Relaxed point defects in AlSbMgTe (Pmn21)

Each is one defect in a periodic cell, named by the atoms that it adds and removes. Nearby atoms may have rearranged, and its site needn't be the most stable one. Unless it was free, the lattice is the bulk crystal's, which may come from another functional.

Zr in place of one Al atom (Al11Mg12Sb12Te12Zr, charge +1), loosely relaxed in r2SCAN+rVV10:
48
Lattice="0 8.9398 -6.3345 0 8.9398 6.3345 13.2288 0 0" pbc="T T T"
Sb 6.613 10.017 -4.862
Sb 2.273 9.968 -4.826
Sb 10.954 9.968 -4.827
Al 2.22 7.88 -3.163
Al 6.613 7.924 -3.243
Al 11.006 7.881 -3.163
Mg 2.211 12.199 -3.121
Mg 6.615 12.199 -3.139
Mg 11.019 12.198 -3.121
Sb 4.438 7.847 -1.708
Sb 8.787 7.848 -1.708
Sb 13.227 7.892 -1.706
Te 13.226 3.506 -1.602
Te 4.409 3.286 -1.442
Te 8.818 3.286 -1.44
Te 0 12.244 -1.443
Te 4.414 12.221 -1.446
Te 8.816 12.221 -1.447
Al 4.459 0.991 -0.071
Al 8.767 0.991 -0.071
Zr -0.001 1.128 -0.137
Al 4.425 9.93 -0.063
Al 8.801 9.931 -0.063
Mg 4.437 5.671 0.017
Mg 8.788 5.672 0.017
Al -0.001 9.958 -0.047
Mg 4.429 14.611 0.004
Mg 8.793 14.612 0.004
Mg 13.225 14.623 0.023
Mg 13.226 5.789 0.084
Sb 2.217 9.995 1.433
Sb 11.01 9.995 1.432
Sb 6.614 10.019 1.454
Te 2.23 5.616 1.71
Te 6.613 5.637 1.736
Te 10.994 5.617 1.711
Te 2.214 14.599 1.689
Te 6.611 14.569 1.72
Te 11.007 14.599 1.689
Al 2.26 7.917 3.074
Al 6.612 7.944 3.099
Al 10.964 7.918 3.073
Mg 2.293 12.201 3.105
Mg 10.931 12.2 3.104
Mg 6.614 12.188 3.192
Sb 13.225 7.808 4.521
Sb 4.422 7.854 4.619
Sb 8.802 7.854 4.618

Zr in place of one Al atom (Al11Mg12Sb12Te12Zr, charge -1), relaxed in r2SCAN+rVV10:
48
Lattice="0 8.9398 -6.3345 0 8.9398 6.3345 13.2288 0 0" pbc="T T T"
Sb 11.161 9.975 -4.961
Sb 2.298 9.901 -4.84
Sb 6.703 10.02 -4.828
Al 11.047 7.947 -3.25
Mg 2.204 12.232 -3.3
Al 2.229 7.832 -3.186
Al 6.627 7.912 -3.231
Mg 11.029 12.138 -3.205
Mg 6.63 12.22 -3.137
Sb 4.447 7.777 -1.708
Sb 8.842 7.841 -1.743
Sb 0.001 7.852 -1.718
Te 13.033 3.652 -1.577
Te 8.764 3.243 -1.478
Te 0.017 12.195 -1.511
Te 4.385 12.197 -1.511
Te 8.848 12.204 -1.459
Te 4.442 3.247 -1.409
Zr 0.284 1.096 -0.487
Al 0.019 9.939 -0.089
Al 4.411 9.905 -0.113
Al 8.818 9.905 -0.067
Mg 8.786 14.623 -0.053
Al 4.522 0.942 -0.011
Al 8.882 0.974 -0.022
Mg 8.783 5.643 -0.045
Mg 4.34 14.559 0.007
Mg 4.32 5.612 0.075
Mg 0.043 14.497 0.073
Mg 0.103 5.826 0.19
Sb 2.224 10.03 1.373
Sb 6.595 10.01 1.418
Sb 11.035 9.97 1.429
Te 10.977 14.608 1.649
Te 6.616 5.647 1.7
Te 10.959 5.594 1.662
Te 6.597 14.566 1.672
Te 2.252 5.718 1.811
Te 2.218 14.459 1.796
Al 6.55 7.946 3.092
Al 10.941 7.868 3.066
Mg 10.874 12.214 3.063
Mg 6.559 12.183 3.156
Mg 2.146 11.99 3.352
Al 2.129 9.02 3.855
Sb 13.115 7.583 4.531
Sb 4.39 7.829 4.641
Sb 8.76 7.882 4.589

Zr in place of one Al atom (Al11Mg12Sb12Te12Zr, charge -3), loosely relaxed in r2SCAN+rVV10:
48
Lattice="0 8.9398 -6.3345 0 8.9398 6.3345 13.2288 0 0" pbc="T T T"
Sb 2.069 9.871 -4.983
Sb 11.159 9.868 -4.98
Sb 6.614 10.033 -4.768
Mg 2.145 12.131 -3.351
Mg 11.077 12.129 -3.349
Al 2.173 7.887 -3.241
Al 6.611 7.888 -3.225
Al 11.052 7.88 -3.241
Mg 6.609 12.269 -3.137
Sb 4.397 7.778 -1.749
Sb 8.827 7.774 -1.749
Sb 13.227 7.834 -1.678
Te 4.469 3.192 -1.466
Te 8.757 3.19 -1.458
Te -0.001 3.764 -1.508
Te 4.347 12.191 -1.536
Te 8.873 12.189 -1.536
Te 13.227 12.21 -1.509
Al 4.402 9.899 -0.135
Al 8.823 9.895 -0.138
Al 13.227 9.961 -0.095
Mg 4.333 5.57 -0.016
Mg 8.896 5.57 -0.011
Mg 4.331 14.573 -0.039
Mg 8.892 14.569 -0.038
Al 4.42 0.932 0.05
Al 8.809 0.929 0.05
Mg 13.223 14.588 0.065
Mg 0 5.882 0.359
Sb 2.229 9.982 1.362
Sb 6.614 10.006 1.369
Sb 10.995 9.979 1.36
Te 6.611 14.548 1.627
Te 6.613 5.666 1.652
Te 2.216 14.484 1.748
Te 2.324 5.617 1.758
Te 10.906 5.618 1.762
Te 11.004 14.475 1.752
Al 6.612 7.958 3.075
Mg 6.616 12.167 3.128
Mg 2.167 11.997 3.29
Mg 11.058 11.982 3.3
Al 2.153 9.017 3.901
Al 11.077 9.005 3.893
Sb 0.002 7.362 4.259
Sb 4.447 7.861 4.63
Sb 8.779 7.858 4.63
Zr 13.226 9.934 5.513

Zr in place of one Al atom (Al11Mg12Sb12Te12Zr, charge -2, atomic moments summing to 0.6 μB), loosely relaxed in r2SCAN+rVV10:
48
Lattice="0 8.9398 -6.3345 0 8.9398 6.3345 13.2288 0 0" pbc="T T T"
Sb 11.141 9.993 -4.975
Sb 2.304 9.911 -4.849
Sb 6.698 10.019 -4.831
Al 11.052 7.976 -3.257
Mg 2.207 12.207 -3.298
Al 2.237 7.855 -3.206
Al 6.634 7.919 -3.221
Mg 11.035 12.136 -3.21
Mg 6.636 12.221 -3.146
Sb 4.45 7.772 -1.71
Sb 8.852 7.84 -1.732
Sb 0.009 7.86 -1.724
Te 8.758 3.23 -1.495
Te 13.041 3.705 -1.547
Te 0.014 12.2 -1.504
Te 4.401 12.219 -1.512
Te 8.852 12.202 -1.455
Te 4.428 3.232 -1.431
Zr 0.248 1.055 -0.515
Mg 8.78 5.625 -0.054
Al 0.044 9.942 -0.093
Al 4.409 9.915 -0.132
Mg 8.797 14.631 -0.056
Al 4.506 0.933 0.002
Al 8.875 0.972 -0.01
Al 8.838 9.903 -0.048
Mg 4.339 14.59 0.001
Mg 4.309 5.59 0.056
Mg 0.045 14.503 0.094
Mg 0.084 5.837 0.195
Sb 2.243 10.01 1.367
Sb 6.597 10.005 1.409
Sb 11.061 9.973 1.446
Te 6.608 5.648 1.69
Te 10.937 5.597 1.666
Te 6.604 14.573 1.669
Te 10.97 14.611 1.666
Te 2.253 5.693 1.797
Te 2.234 14.451 1.805
Al 6.543 7.948 3.1
Al 10.97 7.864 3.091
Mg 6.548 12.182 3.147
Mg 10.925 12.219 3.096
Mg 2.074 11.953 3.375
Al 2.083 9.064 3.898
Sb 13.146 7.507 4.502
Sb 4.373 7.839 4.621
Sb 8.761 7.89 4.585

Zr in place of one Al atom (Al11Mg12Sb12Te12Zr, atomic moments summing to 0.6 μB), loosely relaxed in r2SCAN+rVV10:
48
Lattice="0 8.9398 -6.3345 0 8.9398 6.3345 13.2288 0 0" pbc="T T T"
Sb 6.613 10.007 -4.877
Sb 2.274 9.996 -4.784
Sb 10.953 10 -4.784
Al 2.231 7.903 -3.171
Al 6.613 7.931 -3.229
Al 10.997 7.906 -3.172
Mg 2.221 12.195 -3.103
Mg 6.614 12.183 -3.145
Mg 11.005 12.196 -3.101
Te 13.225 3.544 -1.663
Sb 4.441 7.836 -1.692
Sb 8.786 7.838 -1.694
Sb -0.001 7.888 -1.708
Te 4.409 3.268 -1.451
Te 8.815 3.269 -1.449
Te 4.431 12.228 -1.429
Te 8.796 12.229 -1.427
Te 0 12.257 -1.427
Zr 0 1.143 -0.165
Al 4.421 9.926 -0.056
Al 8.805 9.926 -0.056
Al 13.227 9.957 -0.055
Al 4.421 0.982 -0.041
Al 8.804 0.983 -0.04
Mg 4.446 5.649 0.011
Mg 8.781 5.651 0.011
Mg 4.431 14.628 0.002
Mg 8.792 14.631 0.002
Mg 13.226 14.656 0.016
Mg -0.001 5.764 0.059
Sb 2.215 9.989 1.435
Sb 11.011 9.989 1.435
Sb 6.613 10.01 1.458
Te 2.238 5.59 1.684
Te 6.614 5.636 1.746
Te 10.988 5.591 1.684
Te 2.224 14.608 1.681
Te 6.612 14.574 1.726
Te 10.999 14.61 1.681
Al 2.228 7.886 3.061
Al 6.611 7.945 3.121
Al 10.997 7.888 3.062
Mg 2.276 12.211 3.099
Mg 10.946 12.212 3.098
Mg 6.613 12.182 3.19
Sb -0.001 7.799 4.501
Sb 4.402 7.863 4.612
Sb 8.821 7.865 4.61

Zr in place of one Al atom (Al11Mg12Sb12Te12Zr, charge +1), loosely relaxed in HSE06:
48
Lattice="0 8.9398 -6.3345 0 8.9398 6.3345 13.2288 0 0" pbc="T T T"
Sb 6.613 10.008 -4.872
Sb 2.262 9.967 -4.841
Sb 10.966 9.967 -4.841
Al 2.219 7.893 -3.168
Al 6.612 7.924 -3.242
Al 11.006 7.893 -3.168
Mg 2.209 12.194 -3.125
Mg 6.615 12.19 -3.146
Mg 11.021 12.193 -3.125
Sb 4.436 7.857 -1.711
Sb 8.788 7.856 -1.711
Sb 13.227 7.893 -1.715
Te 13.227 3.469 -1.581
Te 4.411 3.277 -1.436
Te 8.815 3.277 -1.435
Te 0 12.236 -1.436
Te 4.414 12.213 -1.444
Te 8.815 12.214 -1.444
Al 4.454 0.985 -0.065
Al 8.772 0.985 -0.064
Zr 0 1.13 -0.132
Al 4.42 9.925 -0.056
Al 8.805 9.925 -0.058
Mg 4.437 5.678 0.013
Mg 8.788 5.678 0.014
Al -0.001 9.949 -0.048
Mg 4.429 14.617 -0.001
Mg 8.794 14.618 0
Mg 13.225 14.631 0.021
Mg 13.227 5.787 0.076
Sb 2.211 9.991 1.435
Sb 6.613 10.011 1.448
Sb 11.014 9.991 1.433
Te 2.229 5.625 1.713
Te 6.612 5.641 1.736
Te 10.996 5.625 1.713
Te 2.214 14.606 1.694
Te 6.611 14.571 1.719
Te 11.008 14.605 1.695
Al 2.257 7.925 3.081
Al 6.612 7.945 3.099
Al 10.968 7.925 3.08
Mg 2.292 12.195 3.107
Mg 10.933 12.194 3.106
Mg 6.614 12.18 3.185
Sb 13.226 7.836 4.533
Sb 4.422 7.862 4.615
Sb 8.802 7.863 4.615

Zr in place of one Al atom (Al11Mg12Sb12Te12Zr, atomic moments summing to 0.6 μB), relaxed in HSE06:
48
Lattice="0 8.9398 -6.3345 0 8.9398 6.3345 13.2288 0 0" pbc="T T T"
Sb 6.613 9.997 -4.886
Sb 2.265 10.002 -4.796
Sb 10.962 10.005 -4.797
Al 2.23 7.923 -3.177
Al 6.613 7.935 -3.225
Al 10.997 7.925 -3.178
Mg 6.614 12.171 -3.15
Mg 2.224 12.19 -3.105
Mg 11.003 12.191 -3.104
Sb 4.438 7.842 -1.695
Sb 8.79 7.843 -1.696
Sb 13.227 7.891 -1.715
Te 13.225 3.505 -1.646
Te 4.408 3.256 -1.446
Te 8.818 3.256 -1.446
Te 4.433 12.222 -1.421
Te 8.793 12.222 -1.419
Te -0.001 12.252 -1.422
Zr -0.001 1.133 -0.161
Al 4.418 9.918 -0.051
Al 8.809 9.918 -0.051
Al -0.001 9.95 -0.056
Al 4.415 0.976 -0.031
Al 8.811 0.976 -0.031
Mg 4.446 5.651 0.007
Mg 8.78 5.653 0.007
Mg 13.227 5.757 0.044
Mg 4.431 14.637 0
Mg 8.79 14.639 -0.001
Mg 13.226 14.664 0.014
Sb 2.211 9.985 1.435
Sb 11.015 9.986 1.434
Sb 6.613 10.002 1.453
Te 2.237 5.598 1.687
Te 10.989 5.6 1.688
Te 2.224 14.622 1.686
Te 6.611 14.579 1.73
Te 10.997 14.623 1.684
Te 6.613 5.637 1.751
Al 2.226 7.894 3.064
Al 6.612 7.948 3.122
Al 10.998 7.895 3.064
Mg 2.271 12.209 3.098
Mg 10.953 12.211 3.097
Mg 6.613 12.174 3.186
Sb 13.226 7.81 4.5
Sb 4.403 7.873 4.608
Sb 8.821 7.874 4.608

Zr in place of one Al atom (Al11Mg12Sb12Te12Zr, charge -1), loosely relaxed in HSE06:
48
Lattice="0 8.9398 -6.3345 0 8.9398 6.3345 13.2288 0 0" pbc="T T T"
Sb 11.167 9.979 -4.976
Sb 2.302 9.895 -4.846
Sb 6.702 10.016 -4.84
Al 11.044 7.963 -3.258
Mg 2.204 12.224 -3.297
Al 2.23 7.841 -3.184
Al 6.628 7.921 -3.23
Mg 11.03 12.129 -3.211
Mg 6.63 12.211 -3.143
Sb 4.448 7.789 -1.704
Sb 8.842 7.845 -1.744
Sb 13.226 7.859 -1.724
Te 13.035 3.613 -1.57
Te 8.769 3.234 -1.469
Te 0.013 12.192 -1.505
Te 4.388 12.194 -1.501
Te 8.849 12.199 -1.453
Te 4.444 3.233 -1.413
Zr 0.296 1.092 -0.482
Al 0.015 9.937 -0.084
Al 4.405 9.904 -0.098
Al 8.818 9.898 -0.065
Mg 8.787 14.631 -0.05
Al 4.521 0.936 -0.009
Al 8.885 0.968 -0.014
Mg 8.786 5.648 -0.04
Mg 4.339 14.577 -0.002
Mg 4.314 5.613 0.07
Mg 0.037 14.509 0.069
Mg 0.104 5.817 0.177
Sb 2.214 10.027 1.382
Sb 6.597 10 1.414
Sb 11.031 9.962 1.428
Te 6.608 5.648 1.701
Te 10.966 5.601 1.669
Te 6.593 14.575 1.676
Te 10.978 14.612 1.662
Te 2.247 5.711 1.812
Te 2.216 14.476 1.793
Al 6.556 7.947 3.093
Al 10.938 7.874 3.073
Mg 6.565 12.177 3.149
Mg 10.876 12.203 3.062
Mg 2.146 11.992 3.345
Al 2.124 9.01 3.849
Sb 13.116 7.597 4.529
Sb 4.393 7.844 4.63
Sb 8.76 7.892 4.592

Zr in place of one Al atom (Al11Mg12Sb12Te12Zr, charge -2, atomic moments summing to 0.6 μB), relaxed in HSE06:
48
Lattice="0 8.9398 -6.3345 0 8.9398 6.3345 13.2288 0 0" pbc="T T T"
Sb 11.146 9.991 -4.981
Sb 2.3 9.908 -4.861
Sb 6.699 10.012 -4.845
Al 11.048 7.986 -3.259
Mg 2.209 12.197 -3.297
Al 2.239 7.866 -3.211
Al 6.634 7.927 -3.221
Mg 11.035 12.131 -3.218
Mg 6.637 12.209 -3.152
Sb 4.449 7.785 -1.707
Sb 8.849 7.847 -1.733
Sb 0.009 7.868 -1.73
Te 8.761 3.223 -1.486
Te 13.041 3.67 -1.542
Te 0.009 12.2 -1.499
Te 4.407 12.217 -1.502
Te 4.433 3.217 -1.43
Te 8.852 12.198 -1.448
Zr 0.243 1.05 -0.508
Mg 8.78 5.632 -0.053
Al 0.04 9.941 -0.091
Al 4.405 9.914 -0.118
Mg 8.798 14.64 -0.054
Al 4.503 0.925 0.009
Al 8.882 0.967 -0.003
Mg 4.306 5.592 0.05
Al 8.84 9.898 -0.045
Mg 4.337 14.606 -0.003
Mg 0.04 14.519 0.087
Mg 0.086 5.829 0.181
Sb 2.234 10.008 1.371
Sb 6.6 9.996 1.405
Sb 11.06 9.966 1.446
Te 6.603 5.649 1.695
Te 10.941 5.606 1.667
Te 6.602 14.581 1.676
Te 10.97 14.615 1.675
Te 2.25 5.684 1.796
Te 2.23 14.465 1.801
Al 6.549 7.95 3.102
Al 10.968 7.869 3.097
Mg 6.552 12.174 3.142
Mg 10.926 12.21 3.097
Mg 2.077 11.948 3.374
Al 2.084 9.06 3.895
Sb 13.147 7.52 4.493
Sb 4.379 7.852 4.616
Sb 8.761 7.899 4.587

Zr in place of one Al atom (Al11Mg12Sb12Te12Zr, charge -3), relaxed in HSE06:
48
Lattice="0 8.9398 -6.3345 0 8.9398 6.3345 13.2288 0 0" pbc="T T T"
Sb 2.061 9.872 -4.989
Sb 11.166 9.869 -4.987
Sb 6.614 10.03 -4.791
Mg 2.152 12.128 -3.353
Mg 11.071 12.126 -3.351
Al 2.181 7.898 -3.244
Al 6.611 7.901 -3.229
Al 11.045 7.893 -3.245
Mg 6.611 12.258 -3.144
Sb 4.403 7.785 -1.743
Sb 8.821 7.782 -1.744
Sb 13.227 7.836 -1.691
Te 4.469 3.175 -1.461
Te 8.755 3.176 -1.455
Te 0 3.73 -1.518
Te 4.355 12.191 -1.524
Te 8.869 12.188 -1.524
Te 13.227 12.209 -1.517
Al 4.393 9.896 -0.121
Al 8.831 9.892 -0.123
Al 13.227 9.959 -0.101
Mg 4.326 5.571 -0.008
Mg 8.902 5.572 -0.004
Mg 4.331 14.591 -0.041
Mg 8.894 14.589 -0.041
Al 4.409 0.923 0.057
Al 8.819 0.921 0.057
Mg 13.223 14.589 0.062
Mg -0.001 5.866 0.343
Sb 2.217 9.979 1.368
Sb 6.613 9.994 1.367
Sb 11.007 9.976 1.366
Te 6.613 14.561 1.629
Te 6.613 5.669 1.659
Te 2.311 5.624 1.771
Te 10.917 5.623 1.774
Te 2.219 14.495 1.754
Te 11.003 14.488 1.757
Al 6.612 7.961 3.082
Mg 6.615 12.16 3.121
Mg 2.168 11.991 3.286
Mg 11.058 11.979 3.296
Al 2.145 9.004 3.89
Al 11.082 8.998 3.885
Sb -0.001 7.365 4.256
Sb 4.449 7.877 4.626
Sb 8.777 7.875 4.627
Zr 13.226 9.923 5.515
